Relaxed surfaces of TiRu4Al3 (I4/mmm)

Miller indices refer to the conventional cell with roughly a = 4.3 Å, c = 12.1 Å. A slab's termination, or an adsorbate's site, needn't be the most stable one. Unless it was free, the lattice is the bulk crystal's, which may come from another functional.

A (114) slab (15 Al, 20 Ru and 5 Ti atoms), relaxed in r2SCAN:
40
Lattice="6.0185 0 0 3.0093 8.4891 0 0 0 23.2307" pbc="T T F"
Al 3.009 2.075 7.381
Ru 1.527 4.214 7.414
Ru 4.492 4.214 7.414
Al 6.019 6.302 7.384
Al 3.009 6.351 7.425
Ru 4.528 8.437 7.38
Ru 7.509 8.437 7.38
Ti 6.019 2.096 7.48
Ru 1.5 2.091 9.499
Ru 4.518 2.091 9.499
Al 3.009 4.184 9.513
Al 6.019 4.207 9.501
Ru 4.518 6.29 9.498
Ru 7.519 6.29 9.498
Al 3.009 8.427 9.5
Ti 6.019 8.431 9.466
Al 3.009 2.072 11.63
Al 6.019 2.06 11.6
Ru 1.5 4.166 11.603
Ru 4.518 4.166 11.603
Ti 3.009 6.311 11.615
Al 6.019 6.311 11.615
Ru 4.518 8.456 11.628
Ru 7.519 8.456 11.628
Ru 1.509 2.042 13.732
Ru 4.509 2.042 13.732
Al 3.009 4.195 13.731
Ru 4.518 6.332 13.733
Ru 7.519 6.332 13.733
Al 3.009 8.438 13.718
Al 6.019 8.415 13.729
Ti 6.019 4.191 13.765
Ti 3.009 2.036 15.751
Al 6.019 2.057 15.849
Al 3.009 6.271 15.805
Al 6.019 6.319 15.847
Ru 4.492 8.407 15.816
Ru 7.545 8.407 15.816
Ru 1.49 4.185 15.85
Ru 4.528 4.185 15.85

A (114) slab with CO added as an adsorbate (15 Al, 1 C, 1 O, 20 Ru and 5 Ti atoms), relaxed in r2SCAN with the first 24 atoms held:
42
Lattice="6.0185 0 0 3.0093 8.4891 0 0 0 23.2307" pbc="T T F"
Al 3.009 2.075 6.131
Al 6.019 6.302 6.134
Ru 4.528 8.437 6.13
Ru 7.509 8.437 6.13
Ti 6.019 2.096 6.23
Ru 1.527 4.214 6.164
Ru 4.492 4.214 6.164
Al 3.009 6.351 6.175
Ru 1.5 2.091 8.249
Ru 4.518 2.091 8.249
Ru 4.518 6.29 8.248
Ru 7.519 6.29 8.248
Al 3.009 8.427 8.25
Ti 6.019 8.431 8.216
Al 3.009 4.184 8.263
Al 6.019 4.207 8.251
Al 3.009 2.072 10.38
Al 6.019 2.06 10.35
Ru 1.5 4.166 10.353
Ru 4.518 4.166 10.353
Ti 3.009 6.311 10.365
Al 6.019 6.311 10.365
Ru 4.518 8.456 10.378
Ru 7.519 8.456 10.378
Ru 1.511 2.042 12.483
Ru 4.505 2.038 12.492
Al 3.002 4.196 12.479
Ti 6.019 4.189 12.505
Ru 4.516 6.32 12.479
Ru 7.523 6.346 12.492
Al 3.035 8.433 12.47
Al 5.997 8.408 12.495
Ti 2.995 2.072 14.511
Al 6.011 2.05 14.588
Ru 1.487 4.167 14.598
Ru 4.517 4.196 14.588
Al 2.997 6.273 14.57
Al 6.013 6.319 14.593
Ru 4.479 8.396 14.555
Ru 7.54 8.392 14.686
C 4.4 0.314 16.502
O 4.311 0.514 17.638

A (114) slab with CO added as an adsorbate (15 Al, 1 C, 1 O, 20 Ru and 5 Ti atoms), relaxed in r2SCAN with the first 24 atoms held:
42
Lattice="6.0185 0 0 3.0093 8.4891 0 0 0 23.2307" pbc="T T F"
Al 3.009 2.075 6.131
Al 6.019 6.302 6.134
Ru 4.528 8.437 6.13
Ru 7.509 8.437 6.13
Ti 6.019 2.096 6.23
Ru 1.527 4.214 6.164
Ru 4.492 4.214 6.164
Al 3.009 6.351 6.175
Ru 1.5 2.091 8.249
Ru 4.518 2.091 8.249
Ru 4.518 6.29 8.248
Ru 7.519 6.29 8.248
Al 3.009 8.427 8.25
Ti 6.019 8.431 8.216
Al 3.009 4.184 8.263
Al 6.019 4.207 8.251
Al 3.009 2.072 10.38
Al 6.019 2.06 10.35
Ru 1.5 4.166 10.353
Ru 4.518 4.166 10.353
Ti 3.009 6.311 10.365
Al 6.019 6.311 10.365
Ru 4.518 8.456 10.378
Ru 7.519 8.456 10.378
Al 3.009 8.431 12.431
Ru 1.509 2.036 12.499
Ru 4.509 2.037 12.498
Al 3.008 4.204 12.473
Ti 6.018 4.179 12.496
Ru 4.52 6.328 12.486
Ru 7.516 6.328 12.486
Al 6.018 8.41 12.506
Ti 3.008 2.18 14.499
Al 6.019 2.069 14.622
Ru 4.534 4.196 14.608
Ru 7.501 4.197 14.608
Al 3.009 6.247 14.565
Al 6.018 6.297 14.564
Ru 4.482 8.397 14.637
Ru 7.554 8.398 14.637
C 3.012 0.145 15.954
O 3.005 0.209 17.14

A (114) slab with CO added as an adsorbate (15 Al, 1 C, 1 O, 20 Ru and 5 Ti atoms), relaxed in r2SCAN with the first 24 atoms held:
42
Lattice="6.0185 0 0 3.0093 8.4891 0 0 0 23.2307" pbc="T T F"
Al 3.009 2.075 6.131
Al 6.019 6.302 6.134
Ru 4.528 8.437 6.13
Ru 7.509 8.437 6.13
Ti 6.019 2.096 6.23
Ru 1.527 4.214 6.164
Ru 4.492 4.214 6.164
Al 3.009 6.351 6.175
Ru 1.5 2.091 8.249
Ru 4.518 2.091 8.249
Ru 4.518 6.29 8.248
Ru 7.519 6.29 8.248
Al 3.009 8.427 8.25
Ti 6.019 8.431 8.216
Al 3.009 4.184 8.263
Al 6.019 4.207 8.251
Al 3.009 2.072 10.38
Al 6.019 2.06 10.35
Ru 1.5 4.166 10.353
Ru 4.518 4.166 10.353
Ti 3.009 6.311 10.365
Al 6.019 6.311 10.365
Ru 4.518 8.456 10.378
Ru 7.519 8.456 10.378
Al 3.009 8.456 12.41
Ru 1.521 2.043 12.511
Ru 4.497 2.042 12.511
Al 3.009 4.201 12.471
Ti 6.017 4.179 12.478
Ru 4.52 6.337 12.489
Ru 7.516 6.337 12.488
Al 6.018 8.428 12.498
Al 6.018 2.042 14.573
Ti 3.008 2.277 14.634
Ru 4.545 4.192 14.607
Ru 7.49 4.192 14.607
Al 3.009 6.219 14.59
Al 6.018 6.285 14.574
Ru 4.486 8.348 14.613
Ru 7.55 8.348 14.613
C 3.011 0.364 15.77
O 3.008 1.26 16.619

A (100) slab (15 Al, 20 Ru and 5 Ti atoms), relaxed in r2SCAN:
40
Lattice="4.2557 0 0 0 11.9736 0 0 0 23.2115" pbc="T T F"
Ru 2.128 1.535 7.401
Al 0 3.012 7.374
Ru 2.128 4.484 7.355
Al 0 5.987 7.403
Ru 2.128 7.49 7.355
Al 0 8.961 7.374
Ru 2.128 10.439 7.401
Ti 0 0 7.456
Al 2.128 0 9.502
Ru 0 1.509 9.479
Al 2.128 3.003 9.49
Ru 0 4.465 9.491
Ti 2.128 5.987 9.451
Ru 0 7.509 9.491
Al 2.128 8.971 9.49
Ru 0 10.464 9.479
Ti 0 0 11.606
Ru 2.128 1.528 11.606
Al 0 3.018 11.606
Ru 2.128 4.479 11.606
Al 0 5.987 11.606
Ru 2.128 7.495 11.606
Al 0 8.956 11.606
Ru 2.128 10.446 11.606
Al 2.128 0 13.709
Ru 0 1.509 13.733
Al 2.128 3.003 13.722
Ru 0 4.465 13.721
Ru 0 7.509 13.721
Al 2.128 8.971 13.722
Ru 0 10.464 13.733
Ti 2.128 5.987 13.76
Ti 0 0 15.756
Ru 2.128 1.535 15.81
Al 0 3.012 15.838
Al 0 5.987 15.809
Al 0 8.961 15.838
Ru 2.128 10.439 15.81
Ru 2.128 4.484 15.856
Ru 2.128 7.49 15.856

A (100) slab with CO added as an adsorbate (30 Al, 1 C, 1 O, 40 Ru and 10 Ti atoms), relaxed in r2SCAN with the first 48 atoms held:
82
Lattice="8.5115 0 0 0 11.9736 0 0 0 23.2115" pbc="T T F"
Al 0 3.012 6.124
Al 4.256 3.012 6.124
Ru 2.128 4.484 6.105
Ru 6.384 4.484 6.105
Ru 2.128 7.49 6.105
Ru 6.384 7.49 6.105
Al 0 8.961 6.124
Al 4.256 8.961 6.124
Ti 0 0 6.206
Ti 4.256 0 6.206
Ru 2.128 1.535 6.151
Ru 6.384 1.535 6.151
Al 0 5.987 6.153
Al 4.256 5.987 6.153
Ru 2.128 10.439 6.151
Ru 6.384 10.439 6.151
Ru 0 1.509 8.229
Ru 4.256 1.509 8.229
Al 2.128 3.003 8.24
Al 6.384 3.003 8.24
Ru 0 4.465 8.241
Ru 4.256 4.465 8.241
Ti 2.128 5.987 8.201
Ti 6.384 5.987 8.201
Ru 0 7.509 8.241
Ru 4.256 7.509 8.241
Al 2.128 8.971 8.24
Al 6.384 8.971 8.24
Ru 0 10.464 8.229
Ru 4.256 10.464 8.229
Al 2.128 0 8.252
Al 6.384 0 8.252
Ti 0 0 10.356
Ti 4.256 0 10.356
Ru 2.128 1.528 10.356
Ru 6.384 1.528 10.356
Al 0 3.018 10.356
Al 4.256 3.018 10.356
Ru 2.128 4.479 10.356
Ru 6.384 4.479 10.356
Al 0 5.987 10.356
Al 4.256 5.987 10.356
Ru 2.128 7.495 10.356
Ru 6.384 7.495 10.356
Al 0 8.956 10.356
Al 4.256 8.956 10.356
Ru 2.128 10.446 10.356
Ru 6.384 10.446 10.356
Al 6.384 0.001 12.45
Al 2.128 3.012 12.449
Al 2.128 8.961 12.448
Ru 0.001 1.504 12.496
Ru 4.254 1.505 12.495
Al 6.383 3.012 12.472
Ru 4.258 4.468 12.467
Ru 8.509 4.468 12.467
Ti 2.128 5.986 12.514
Ti 6.383 5.986 12.51
Ru 4.258 7.504 12.466
Ru 8.509 7.503 12.466
Al 6.384 8.96 12.471
Ru 0 10.467 12.494
Ru 4.256 10.468 12.495
Al 2.128 11.972 12.489
Ti 4.358 11.972 14.51
Ti 8.41 11.972 14.51
Ru 2.127 1.545 14.64
Ru 6.382 1.546 14.568
Al 4.274 3.024 14.579
Al 8.492 3.024 14.58
Ru 2.127 4.428 14.601
Ru 6.383 4.503 14.615
Al 0.037 5.987 14.551
Al 4.218 5.987 14.551
Ru 2.128 7.547 14.6
Ru 6.383 7.47 14.615
Al 4.273 8.949 14.579
Al 8.494 8.948 14.579
Ru 2.128 10.426 14.64
Ru 6.384 10.425 14.567
C 2.132 -0.001 15.942
O 2.136 0.002 17.136

A (100) slab with CO added as an adsorbate (30 Al, 1 C, 1 O, 40 Ru and 10 Ti atoms), relaxed in r2SCAN with the first 48 atoms held:
82
Lattice="8.5115 0 0 0 11.9736 0 0 0 23.2115" pbc="T T F"
Al 0 3.012 6.124
Al 4.256 3.012 6.124
Ru 2.128 4.484 6.105
Ru 6.384 4.484 6.105
Ru 2.128 7.49 6.105
Ru 6.384 7.49 6.105
Al 0 8.961 6.124
Al 4.256 8.961 6.124
Ti 0 0 6.206
Ti 4.256 0 6.206
Ru 2.128 1.535 6.151
Ru 6.384 1.535 6.151
Al 0 5.987 6.153
Al 4.256 5.987 6.153
Ru 2.128 10.439 6.151
Ru 6.384 10.439 6.151
Ru 0 1.509 8.229
Ru 4.256 1.509 8.229
Al 2.128 3.003 8.24
Al 6.384 3.003 8.24
Ru 0 4.465 8.241
Ru 4.256 4.465 8.241
Ti 2.128 5.987 8.201
Ti 6.384 5.987 8.201
Ru 0 7.509 8.241
Ru 4.256 7.509 8.241
Al 2.128 8.971 8.24
Al 6.384 8.971 8.24
Ru 0 10.464 8.229
Ru 4.256 10.464 8.229
Al 2.128 0 8.252
Al 6.384 0 8.252
Ti 0 0 10.356
Ti 4.256 0 10.356
Ru 2.128 1.528 10.356
Ru 6.384 1.528 10.356
Al 0 3.018 10.356
Al 4.256 3.018 10.356
Ru 2.128 4.479 10.356
Ru 6.384 4.479 10.356
Al 0 5.987 10.356
Al 4.256 5.987 10.356
Ru 2.128 7.495 10.356
Ru 6.384 7.495 10.356
Al 0 8.956 10.356
Al 4.256 8.956 10.356
Ru 2.128 10.446 10.356
Ru 6.384 10.446 10.356
Al 2.14 3.03 12.424
Al 2.14 8.944 12.424
Al 2.14 0 12.466
Al 6.38 0 12.462
Ru 0.01 1.505 12.504
Ru 4.25 1.495 12.522
Al 6.382 3.006 12.467
Ru 4.262 4.476 12.459
Ru 8.507 4.468 12.467
Ti 2.122 5.987 12.512
Ti 6.387 5.987 12.505
Ru 4.262 7.498 12.459
Ru 8.507 7.506 12.467
Al 6.382 8.968 12.467
Ru 0.01 10.468 12.504
Ru 4.25 10.479 12.522
Ti 8.455 0 14.544
Al 4.211 5.987 14.546
Ru 2.065 1.571 14.584
Ru 6.391 1.551 14.57
Al 4.271 3.038 14.552
Al 8.475 3.057 14.599
Ru 2.127 4.429 14.603
Ru 6.368 4.508 14.612
Al 0.026 5.987 14.554
Ru 2.127 7.545 14.603
Ru 6.368 7.466 14.612
Al 4.271 8.935 14.552
Al 8.475 8.917 14.599
Ru 2.065 10.403 14.584
Ru 6.391 10.422 14.57
Ti 4.456 0 14.689
C 2.424 0 15.705
O 3.361 0 16.543

A (100) slab with CO added as an adsorbate (30 Al, 1 C, 1 O, 40 Ru and 10 Ti atoms), relaxed in r2SCAN with the first 48 atoms held:
82
Lattice="8.5115 0 0 0 11.9736 0 0 0 23.2115" pbc="T T F"
Al 0 3.012 6.124
Al 4.256 3.012 6.124
Ru 2.128 4.484 6.105
Ru 6.384 4.484 6.105
Ru 2.128 7.49 6.105
Ru 6.384 7.49 6.105
Al 0 8.961 6.124
Al 4.256 8.961 6.124
Ti 0 0 6.206
Ti 4.256 0 6.206
Ru 2.128 1.535 6.151
Ru 6.384 1.535 6.151
Al 0 5.987 6.153
Al 4.256 5.987 6.153
Ru 2.128 10.439 6.151
Ru 6.384 10.439 6.151
Ru 0 1.509 8.229
Ru 4.256 1.509 8.229
Al 2.128 3.003 8.24
Al 6.384 3.003 8.24
Ru 0 4.465 8.241
Ru 4.256 4.465 8.241
Ti 2.128 5.987 8.201
Ti 6.384 5.987 8.201
Ru 0 7.509 8.241
Ru 4.256 7.509 8.241
Al 2.128 8.971 8.24
Al 6.384 8.971 8.24
Ru 0 10.464 8.229
Ru 4.256 10.464 8.229
Al 2.128 0 8.252
Al 6.384 0 8.252
Ti 0 0 10.356
Ti 4.256 0 10.356
Ru 2.128 1.528 10.356
Ru 6.384 1.528 10.356
Al 0 3.018 10.356
Al 4.256 3.018 10.356
Ru 2.128 4.479 10.356
Ru 6.384 4.479 10.356
Al 0 5.987 10.356
Al 4.256 5.987 10.356
Ru 2.128 7.495 10.356
Ru 6.384 7.495 10.356
Al 0 8.956 10.356
Al 4.256 8.956 10.356
Ru 2.128 10.446 10.356
Ru 6.384 10.446 10.356
Ru -0.001 1.512 12.493
Ru 4.256 1.512 12.494
Al 2.128 3.02 12.471
Al 6.383 3.019 12.467
Ru 0.002 4.468 12.471
Ru 4.253 4.468 12.471
Ti 2.128 5.991 12.519
Ti 6.384 5.987 12.512
Ru -0.001 7.509 12.471
Ru 4.256 7.509 12.47
Al 2.128 8.973 12.48
Al 6.383 8.967 12.467
Ru 0 10.469 12.482
Ru 4.255 10.469 12.481
Al 2.128 11.959 12.469
Al 6.383 11.965 12.453
Ru 6.383 1.541 14.54
Ti 4.29 11.97 14.522
Ti 8.473 11.97 14.522
Al 0.026 3.013 14.587
Al 4.229 3.012 14.588
Ru 2.128 4.52 14.599
Ru 6.384 4.461 14.613
Al 4.265 5.99 14.556
Al 8.502 5.99 14.556
Ru 2.128 7.491 14.602
Ru 6.383 7.5 14.608
Al 0.002 8.966 14.587
Al 4.253 8.965 14.586
Ru 2.128 10.414 14.559
Ru 6.383 10.434 14.558
Ru 2.128 1.525 14.676
C 2.117 1.454 16.541
O 2.114 1.41 17.697
